Relaxed structures from a DFT study of the (22-43)[1-100] symmetric tilt grain boundary in hcp Ru

They can include metastable forms and reference structures, such as a clean host or a free molecule. Learned potentials proposed many of the starting structures, and made any amorphous part.

One form of the boundary (Ru80), relaxed in r2SCAN:
80
Lattice="4.6836 0 0 -2.3418 9.4405 0 0 0 25.0255" pbc="T T T"
Ru 1.545 1.033 0.188
Ru 0.761 3.524 0.496
Ru 1.543 6.002 0.8
Ru 0.761 8.506 1.091
Ru 3.882 1.597 1.402
Ru 3.1 4.102 1.719
Ru -0.802 6.595 2.034
Ru -1.589 9.093 2.301
Ru 1.538 2.189 2.623
Ru 0.76 4.698 2.949
Ru 1.547 7.149 3.274
Ru 3.087 0.196 3.47
Ru 3.88 2.809 3.817
Ru 3.104 5.262 4.271
Ru -0.764 7.704 4.538
Ru 0.728 0.784 4.659
Ru 1.51 3.378 5.045
Ru 0.749 5.813 5.584
Ru 1.574 8.334 5.641
Ru 3.048 1.412 5.719
Ru -0.911 3.897 6.489
Ru -1.574 6.433 6.891
Ru -0.76 8.956 6.905
Ru 0.71 1.951 6.95
Ru 3.138 1.377 8.071
Ru 1.581 8.275 8.148
Ru 0.758 5.71 8.187
Ru 1.602 3.309 8.807
Ru 0.764 0.692 9.159
Ru -0.736 7.62 9.232
Ru 3.172 5.191 9.506
Ru 3.945 2.72 10.019
Ru 3.121 0.105 10.322
Ru 1.581 7.055 10.508
Ru 0.795 4.611 10.874
Ru 1.589 2.097 11.194
Ru -1.548 8.998 11.501
Ru -0.77 6.498 11.745
Ru 3.136 4.025 12.091
Ru 3.927 1.517 12.392
Ru 0.797 8.408 12.701
Ru 1.58 5.916 13.009
Ru 0.799 3.438 13.313
Ru 1.581 0.934 13.603
Ru -1.54 7.844 13.915
Ru -0.758 5.338 14.232
Ru 3.144 2.846 14.547
Ru 3.93 0.348 14.814
Ru 0.804 7.252 15.136
Ru 1.582 4.743 15.462
Ru 0.795 2.291 15.787
Ru -0.745 9.245 15.983
Ru -1.538 6.631 16.329
Ru -0.762 4.179 16.784
Ru 3.106 1.736 17.051
Ru 1.614 8.656 17.172
Ru 0.831 6.062 17.558
Ru 1.593 3.627 18.097
Ru 0.767 1.106 18.154
Ru -0.706 8.029 18.232
Ru 3.253 5.544 19.002
Ru 3.102 0.485 19.418
Ru 3.916 3.007 19.404
Ru 1.632 7.49 19.463
Ru -0.796 8.064 20.584
Ru 0.761 1.165 20.661
Ru 1.584 3.731 20.7
Ru 0.739 6.131 21.32
Ru 3.078 1.82 21.745
Ru 1.578 8.749 21.671
Ru -0.831 4.249 22.019
Ru -1.603 6.721 22.531
Ru -0.779 9.336 22.834
Ru 0.761 2.386 23.021
Ru 1.547 4.829 23.387
Ru 0.753 7.344 23.707
Ru 3.89 0.442 24.013
Ru 3.111 2.943 24.257
Ru -0.794 5.416 24.604
Ru -1.585 7.923 24.904

One form of the boundary (Ru154), relaxed in r2SCAN:
154
Lattice="9.3673 0 0 2.3418 9.4405 0 0 0 24.0142" pbc="T T T"
Ru 3.123 0.978 0.008
Ru 3.905 3.493 0.319
Ru 8.598 3.495 0.306
Ru 3.111 5.946 0.603
Ru 7.804 5.947 0.59
Ru 3.913 8.466 0.919
Ru 8.586 8.463 0.901
Ru 0.781 1.584 1.242
Ru 5.455 1.573 1.229
Ru 1.559 4.04 1.586
Ru 6.237 4.048 1.568
Ru 5.473 6.517 1.808
Ru 10.14 6.511 1.803
Ru 10.931 9.032 2.043
Ru 6.243 9.071 2.094
Ru 7.793 2.163 2.406
Ru 3.135 2.154 2.474
Ru 3.94 4.611 2.798
Ru 8.6 4.578 2.826
Ru 3.113 7.095 2.997
Ru 7.793 7.077 2.989
Ru 1.565 0.249 3.281
Ru 6.243 0.226 3.261
Ru 0.805 2.719 3.829
Ru 5.51 2.718 3.872
Ru 1.612 5.178 4.083
Ru 6.278 5.192 4.079
Ru 5.446 7.709 4.155
Ru 10.124 7.679 4.153
Ru 8.492 0.753 4.341
Ru 3.888 0.822 4.558
Ru 7.81 3.23 5.083
Ru 3.2 3.38 5.068
Ru 8.627 5.798 5.182
Ru 3.951 5.862 5.202
Ru 7.793 8.35 5.266
Ru 3.097 8.386 5.27
Ru 5.939 1.35 6.458
Ru 2.22 1.574 6.458
Ru 9.298 1.554 6.458
Ru 5.466 3.953 6.458
Ru 10.178 4.042 6.458
Ru 6.349 6.379 6.458
Ru 10.957 6.512 6.458
Ru 5.441 8.736 6.458
Ru 10.088 8.924 6.458
Ru 3.097 8.386 7.647
Ru 8.627 5.798 7.734
Ru 3.951 5.862 7.714
Ru 7.793 8.35 7.65
Ru 7.81 3.23 7.833
Ru 3.2 3.38 7.848
Ru 3.888 0.822 8.358
Ru 8.492 0.753 8.575
Ru 1.612 5.178 8.833
Ru 6.278 5.192 8.838
Ru 5.446 7.709 8.761
Ru 10.124 7.679 8.763
Ru 5.51 2.718 9.044
Ru 0.805 2.719 9.087
Ru 1.565 0.249 9.636
Ru 6.243 0.226 9.656
Ru 3.113 7.095 9.92
Ru 7.793 7.077 9.927
Ru 3.94 4.611 10.118
Ru 8.6 4.578 10.09
Ru 3.135 2.154 10.442
Ru 7.793 2.163 10.51
Ru 6.243 9.071 10.823
Ru 10.931 9.032 10.874
Ru 5.473 6.517 11.108
Ru 10.14 6.511 11.113
Ru 1.559 4.04 11.33
Ru 6.237 4.048 11.348
Ru 0.781 1.584 11.674
Ru 5.455 1.573 11.687
Ru 3.913 8.466 11.997
Ru 8.586 8.463 12.015
Ru 3.111 5.946 12.313
Ru 7.804 5.947 12.326
Ru 3.905 3.493 12.597
Ru 8.598 3.495 12.611
Ru 3.123 0.978 12.908
Ru 7.796 0.975 12.927
Ru 6.254 7.868 13.236
Ru 10.928 7.856 13.249
Ru 5.473 5.392 13.575
Ru 10.15 5.4 13.594
Ru 1.569 2.929 13.81
Ru 6.236 2.923 13.815
Ru 0.778 0.409 14.05
Ru 5.466 0.37 14.101
Ru 3.916 7.278 14.413
Ru 8.574 7.286 14.481
Ru 7.769 4.829 14.805
Ru 3.109 4.862 14.833
Ru 8.596 2.345 15.004
Ru 3.916 2.363 14.996
Ru 5.466 9.214 15.268
Ru 10.144 9.191 15.288
Ru 10.904 6.722 15.836
Ru 6.199 6.722 15.879
Ru 5.431 4.248 16.086
Ru 10.097 4.263 16.09
Ru 6.263 1.732 16.163
Ru 1.585 1.762 16.16
Ru 3.218 8.687 16.348
Ru 7.821 8.619 16.566
Ru 8.509 6.061 17.075
Ru 3.899 6.21 17.09
Ru 3.083 3.643 17.189
Ru 7.758 3.579 17.209
Ru 3.916 1.091 17.273
Ru 8.613 1.055 17.277
Ru 1.621 0.516 18.465
Ru 6.268 0.704 18.465
Ru 0.752 2.929 18.465
Ru 5.36 3.062 18.465
Ru 1.531 5.399 18.465
Ru 6.243 5.488 18.465
Ru 2.411 7.887 18.465
Ru 9.489 7.866 18.465
Ru 5.77 8.091 18.465
Ru 3.916 1.091 19.658
Ru 8.613 1.055 19.654
Ru 3.083 3.643 19.741
Ru 7.758 3.579 19.722
Ru 3.899 6.21 19.84
Ru 8.509 6.061 19.856
Ru 7.821 8.619 20.365
Ru 3.218 8.687 20.582
Ru 6.263 1.732 20.768
Ru 1.585 1.762 20.77
Ru 5.431 4.248 20.845
Ru 10.097 4.263 20.84
Ru 6.199 6.722 21.051
Ru 10.904 6.722 21.095
Ru 10.144 9.191 21.643
Ru 5.466 9.214 21.663
Ru 8.596 2.345 21.927
Ru 3.916 2.363 21.934
Ru 7.769 4.829 22.125
Ru 3.109 4.862 22.097
Ru 8.574 7.286 22.449
Ru 3.916 7.278 22.517
Ru 5.466 0.37 22.83
Ru 0.778 0.409 22.881
Ru 1.569 2.929 23.12
Ru 6.236 2.923 23.115
Ru 10.15 5.4 23.337
Ru 5.473 5.392 23.355
Ru 6.254 7.868 23.695
Ru 10.928 7.856 23.682
Ru 7.796 0.975 24.004

One form of the boundary (Ru78), relaxed in r2SCAN:
78
Lattice="4.6836 0 0 -2.3418 9.4405 0 0 0 24.3894" pbc="T T T"
Ru 3.765 2.809 0.034
Ru 2.99 5.281 0.317
Ru -0.934 7.772 0.603
Ru 0.63 0.88 0.929
Ru 1.422 3.391 1.252
Ru 0.644 5.854 1.558
Ru 1.437 8.361 1.86
Ru 2.969 1.483 2.175
Ru -0.928 3.967 2.518
Ru 2.996 6.42 2.783
Ru -0.913 8.92 2.973
Ru 0.616 2.065 3.346
Ru 1.432 4.514 3.757
Ru 0.66 6.986 4.01
Ru 3.805 0.11 4.196
Ru 2.99 2.629 4.727
Ru -0.892 5.142 5.066
Ru -1.674 7.589 5.183
Ru 1.421 0.607 5.268
Ru 0.564 3.171 5.831
Ru 1.489 5.713 6.227
Ru 0.77 8.336 6.306
Ru 1.968 1.799 7.267
Ru -0.713 6.504 7.533
Ru -1.547 8.935 7.466
Ru 3.341 4.009 7.748
Ru 4.165 1.509 8.233
Ru 0.863 8.394 8.7
Ru 1.694 5.901 8.799
Ru 0.969 3.406 9.084
Ru 1.716 0.859 9.598
Ru -1.475 7.761 9.831
Ru -0.641 5.294 9.98
Ru 3.296 2.843 10.333
Ru 4.081 0.327 10.726
Ru 0.901 7.203 11.025
Ru 1.706 4.722 11.255
Ru 0.931 2.264 11.595
Ru -0.639 9.153 11.958
Ru -1.424 6.632 12.229
Ru -0.648 4.159 12.512
Ru 3.276 1.668 12.798
Ru 1.712 8.561 13.124
Ru 0.92 6.049 13.446
Ru 1.698 3.586 13.753
Ru 0.905 1.08 14.055
Ru -0.627 7.957 14.37
Ru 3.27 5.473 14.712
Ru -0.654 3.02 14.978
Ru 3.255 0.52 15.167
Ru 1.726 7.375 15.541
Ru 0.91 4.927 15.952
Ru 1.682 2.454 16.204
Ru -1.463 9.331 16.391
Ru -0.648 6.811 16.922
Ru 3.234 4.299 17.26
Ru 4.016 1.852 17.377
Ru 0.921 8.833 17.462
Ru 1.778 6.27 18.026
Ru 0.853 3.727 18.421
Ru 1.572 1.105 18.5
Ru 0.374 7.641 19.462
Ru 3.889 0.505 19.66
Ru 3.055 2.937 19.728
Ru -0.999 5.432 19.943
Ru -1.823 7.931 20.427
Ru 1.479 1.047 20.895
Ru 0.647 3.54 20.994
Ru 1.373 6.035 21.279
Ru 0.626 8.581 21.793
Ru 3.817 1.679 22.026
Ru 2.983 4.146 22.175
Ru -0.954 6.598 22.528
Ru -1.739 9.114 22.921
Ru 1.441 2.237 23.22
Ru 0.636 4.718 23.45
Ru 1.411 7.177 23.79
Ru 2.981 0.288 24.152

One form of the boundary (Ru80), relaxed in r2SCAN:
80
Lattice="4.6836 0 0 -2.3418 9.4405 0 0 0 24.9345" pbc="T T T"
Ru 2.451 7.875 0.098
Ru 4.011 0.914 0.401
Ru 0.114 3.405 0.681
Ru -0.688 5.956 0.998
Ru 0.094 8.475 1.355
Ru 1.679 1.504 1.675
Ru 2.472 3.999 1.906
Ru 1.639 6.539 2.18
Ru -2.234 9.032 2.547
Ru 4.025 2.028 2.876
Ru 0.155 4.551 3.029
Ru -0.716 7.12 3.46
Ru 2.423 0.204 3.923
Ru 1.713 2.667 4.205
Ru 2.475 5.194 4.202
Ru 1.537 7.729 4.559
Ru -0.59 3.232 5.129
Ru 0.157 0.639 5.324
Ru 0.09 5.573 5.398
Ru -1.65 7.098 6.257
Ru 2.171 4.429 6.547
Ru 2.872 1.921 6.763
Ru -0.003 8.899 6.923
Ru 0.803 6.452 7.541
Ru -0.118 3.895 7.66
Ru 0.637 1.364 7.884
Ru 2.275 8.361 8.332
Ru 3.062 5.808 8.622
Ru 2.198 3.259 8.909
Ru 2.986 0.79 9.162
Ru -0.098 7.784 9.518
Ru 0.688 5.236 9.831
Ru -0.12 2.732 10.1
Ru 0.669 0.257 10.424
Ru 2.243 7.183 10.725
Ru 3.031 4.662 11.039
Ru 2.236 2.155 11.347
Ru 0.674 9.094 11.661
Ru -0.106 6.604 11.942
Ru 0.675 4.085 12.248
Ru -0.109 1.565 12.565
Ru -1.669 8.526 12.869
Ru 2.228 6.035 13.148
Ru 3.03 3.485 13.465
Ru 2.248 0.965 13.822
Ru 0.663 7.937 14.142
Ru -0.13 5.442 14.374
Ru 0.703 2.901 14.647
Ru 4.576 0.408 15.015
Ru -1.683 7.413 15.343
Ru 2.187 4.89 15.496
Ru 3.058 2.321 15.927
Ru -0.081 9.237 16.391
Ru -0.133 4.246 16.67
Ru 0.628 6.773 16.672
Ru 0.805 1.711 17.026
Ru 2.932 6.208 17.596
Ru 2.185 8.802 17.791
Ru 2.251 3.867 17.865
Ru 3.992 2.343 18.724
Ru 0.171 5.011 19.014
Ru -0.531 7.52 19.23
Ru 2.345 0.542 19.39
Ru 1.539 2.989 20.008
Ru 2.46 5.545 20.127
Ru 1.705 8.077 20.351
Ru 0.067 1.079 20.799
Ru -0.721 3.632 21.09
Ru 0.144 6.182 21.376
Ru -0.644 8.65 21.629
Ru 2.44 1.657 21.986
Ru 1.653 4.204 22.299
Ru 2.462 6.708 22.567
Ru 1.673 9.183 22.891
Ru 0.098 2.257 23.192
Ru -0.69 4.779 23.507
Ru 0.106 7.285 23.815
Ru 1.667 0.346 24.128
Ru 2.448 2.836 24.409
Ru 1.666 5.356 24.715

The cleaved cell (Ru80, net moment 2.7 μB), relaxed in r2SCAN:
80
Lattice="4.6836 0 0 -2.3418 9.4405 0 0 0 38.0255" pbc="T T F"
Ru 3.108 1.352 6.956
Ru 1.546 8.308 7.27
Ru 0.763 5.828 7.571
Ru 1.558 3.362 7.799
Ru 0.797 0.855 8.01
Ru -0.82 7.771 8.32
Ru 3.119 5.271 8.64
Ru 3.903 2.754 8.891
Ru 3.1 0.226 9.243
Ru 1.56 7.171 9.574
Ru 0.738 4.672 9.888
Ru 1.539 2.175 10.144
Ru -1.569 9.115 10.467
Ru -0.806 6.603 10.778
Ru 3.105 4.079 11.075
Ru 3.886 1.593 11.377
Ru 0.762 8.513 11.697
Ru 1.541 5.991 12.01
Ru 0.766 3.513 12.315
Ru 1.548 1.036 12.597
Ru -1.585 7.932 12.906
Ru -0.794 5.409 13.217
Ru 3.111 2.942 13.571
Ru 3.891 0.451 13.8
Ru 0.754 7.34 14.109
Ru 1.547 4.826 14.44
Ru 0.759 2.391 14.807
Ru -0.781 9.339 14.976
Ru -1.602 6.725 15.284
Ru -0.828 4.252 15.825
Ru 3.076 1.816 16.074
Ru 1.575 8.749 16.144
Ru 0.744 6.137 16.503
Ru 1.579 3.729 17.112
Ru 0.757 1.163 17.157
Ru -0.798 8.066 17.232
Ru 3.098 0.491 18.401
Ru 3.914 3.01 18.409
Ru 1.629 7.502 18.357
Ru 3.253 5.553 18.799
Ru -0.715 8.037 19.583
Ru 0.76 1.111 19.662
Ru 1.59 3.635 19.716
Ru 0.823 6.071 20.258
Ru 1.605 8.667 20.651
Ru 3.1 1.746 20.762
Ru -0.77 4.188 21.019
Ru -1.543 6.639 21.485
Ru -0.751 9.253 21.834
Ru 0.785 2.303 22.023
Ru 1.575 4.747 22.348
Ru 0.8 7.256 22.684
Ru 3.921 0.363 23.003
Ru 3.138 2.853 23.256
Ru -0.766 5.335 23.574
Ru -1.549 7.861 23.896
Ru 1.577 0.953 24.219
Ru 0.79 3.433 24.508
Ru 1.571 5.927 24.807
Ru 0.796 8.451 25.121
Ru 3.913 1.521 25.429
Ru 3.139 4.01 25.712
Ru -0.768 6.514 26.007
Ru -1.552 9.02 26.328
Ru 1.577 2.091 26.659
Ru 0.792 4.596 26.957
Ru 1.565 7.111 27.253
Ru 3.148 0.177 27.565
Ru 3.908 2.686 27.878
Ru 3.111 5.185 28.134
Ru -0.75 7.675 28.456
Ru 0.786 0.734 28.789
Ru 1.591 3.263 29.132
Ru 0.81 5.78 29.396
Ru 1.55 8.276 29.712
Ru 3.166 1.358 30.01
Ru -0.756 3.868 30.224
Ru -1.546 6.338 30.456
Ru -0.767 8.816 30.762
Ru 0.796 1.866 31.07

The cleaved cell (Ru80, net moment 2.6 μB), relaxed in r2SCAN under constraints:
80
Lattice="4.6836 0 0 -2.3418 9.4405 0 0 0 38.0255" pbc="T T F"
Ru 3.145 1.265 6.954
Ru 1.585 8.225 7.265
Ru 0.805 5.746 7.565
Ru 1.597 3.278 7.797
Ru 0.836 0.769 8.012
Ru -0.78 7.684 8.315
Ru 3.159 5.188 8.633
Ru 3.943 2.67 8.889
Ru 3.138 0.142 9.24
Ru 1.602 7.086 9.572
Ru 0.779 4.589 9.884
Ru 1.577 2.089 10.145
Ru -1.529 9.028 10.465
Ru -0.767 6.518 10.771
Ru 3.144 4 11.069
Ru 3.927 1.505 11.371
Ru 0.802 8.426 11.696
Ru 1.582 5.912 12.012
Ru 0.799 3.438 12.302
Ru 1.581 0.934 12.593
Ru -1.54 7.844 12.904
Ru -0.758 5.338 13.221
Ru 3.144 2.846 13.536
Ru 3.93 0.348 13.803
Ru 0.804 7.252 14.125
Ru 1.582 4.743 14.451
Ru 0.795 2.291 14.776
Ru -0.745 9.245 14.972
Ru -1.538 6.631 15.319
Ru -0.762 4.179 15.773
Ru 3.106 1.736 16.041
Ru 1.614 8.656 16.161
Ru 0.831 6.062 16.547
Ru 0.767 1.106 17.143
Ru 1.593 3.627 17.086
Ru -0.706 8.029 17.221
Ru 3.253 5.544 17.991
Ru 3.102 0.485 18.407
Ru 3.916 3.007 18.393
Ru 1.632 7.49 18.452
Ru -0.796 8.064 19.574
Ru 0.761 1.165 19.65
Ru 1.584 3.731 19.689
Ru 0.739 6.131 20.309
Ru 3.078 1.82 20.734
Ru 1.578 8.749 20.661
Ru -0.831 4.249 21.008
Ru -1.603 6.721 21.521
Ru -0.779 9.336 21.824
Ru 0.761 2.386 22.01
Ru 1.547 4.829 22.376
Ru 0.753 7.344 22.696
Ru 3.89 0.442 23.003
Ru 3.111 2.943 23.247
Ru -0.794 5.416 23.594
Ru -1.585 7.923 23.894
Ru 1.545 1.033 24.203
Ru 0.761 3.524 24.511
Ru 1.543 6.002 24.815
Ru 0.763 8.532 25.125
Ru 3.881 1.6 25.426
Ru 3.109 4.084 25.718
Ru -0.8 6.595 26.011
Ru -1.583 9.101 26.328
Ru 1.548 2.167 26.658
Ru 0.762 4.676 26.961
Ru 1.533 7.192 27.259
Ru 3.117 0.256 27.563
Ru 3.878 2.764 27.878
Ru 3.08 5.263 28.138
Ru -0.779 7.756 28.458
Ru 0.754 0.814 28.789
Ru 1.56 3.34 29.135
Ru 0.78 5.86 29.399
Ru 1.52 8.357 29.712
Ru 3.134 1.438 30.012
Ru -0.785 3.948 30.225
Ru -1.579 6.416 30.459
Ru -0.798 8.896 30.764
Ru 0.762 1.942 31.071

The cleaved cell (Ru80, net moment 3.6 μB), relaxed in r2SCAN under constraints:
80
Lattice="4.6836 0 0 -2.3418 9.4405 0 0 0 38.0255" pbc="T T F"
Ru 3.1 1.239 6.677
Ru 1.637 3.176 7.47
Ru 0.834 0.742 7.774
Ru -0.78 7.661 8.122
Ru 3.13 5.213 8.393
Ru 3.953 2.675 8.565
Ru 3.163 0.153 8.894
Ru 1.558 7.108 9.216
Ru 0.777 4.594 9.514
Ru 1.579 2.082 9.806
Ru -1.556 9 10.14
Ru -0.736 6.513 10.468
Ru 3.147 4.005 10.742
Ru 3.926 1.51 11.049
Ru 0.809 8.433 11.359
Ru 1.585 5.931 11.657
Ru 0.799 3.438 11.97
Ru 1.581 0.934 12.261
Ru -1.54 7.844 12.572
Ru -0.758 5.338 12.889
Ru 3.144 2.846 13.204
Ru 3.93 0.348 13.471
Ru 0.804 7.252 13.793
Ru 1.582 4.743 14.119
Ru 0.795 2.291 14.444
Ru -0.745 9.245 14.64
Ru -1.538 6.631 14.987
Ru -0.762 4.179 15.441
Ru 3.106 1.736 15.708
Ru 1.614 8.656 15.829
Ru 0.831 6.062 16.215
Ru 0.767 1.106 16.811
Ru 1.593 3.627 16.754
Ru -0.706 8.029 16.889
Ru 3.253 5.544 17.659
Ru 3.102 0.485 18.075
Ru 3.916 3.007 18.061
Ru 1.632 7.49 18.12
Ru -0.796 8.064 19.242
Ru 0.761 1.165 19.318
Ru 1.584 3.731 19.357
Ru 0.739 6.131 19.977
Ru 1.578 8.749 20.329
Ru 3.078 1.82 20.402
Ru -0.831 4.249 20.676
Ru -1.603 6.721 21.189
Ru -0.779 9.336 21.492
Ru 0.761 2.386 21.678
Ru 1.547 4.829 22.044
Ru 0.753 7.344 22.364
Ru 3.89 0.442 22.671
Ru 3.111 2.943 22.915
Ru -0.794 5.416 23.262
Ru -1.585 7.923 23.562
Ru 1.545 1.033 23.871
Ru 0.761 3.524 24.179
Ru 1.543 6.002 24.483
Ru 0.763 8.528 24.794
Ru 3.879 1.596 25.097
Ru 3.106 4.087 25.4
Ru -0.801 6.606 25.694
Ru -1.579 9.113 26
Ru 1.544 2.163 26.31
Ru 0.759 4.663 26.608
Ru 1.543 7.183 26.927
Ru 3.104 0.249 27.242
Ru 3.874 2.758 27.549
Ru 3.116 5.267 27.838
Ru -0.803 7.779 28.151
Ru 0.736 0.836 28.427
Ru 1.561 3.324 28.747
Ru 0.755 5.824 29.062
Ru 1.558 8.35 29.406
Ru 3.121 1.428 29.688
Ru -0.822 3.929 29.994
Ru -1.549 6.449 30.286
Ru -0.788 8.954 30.507
Ru 0.762 1.986 30.748
Ru 1.543 4.474 31.044
Ru 0.765 6.957 31.348
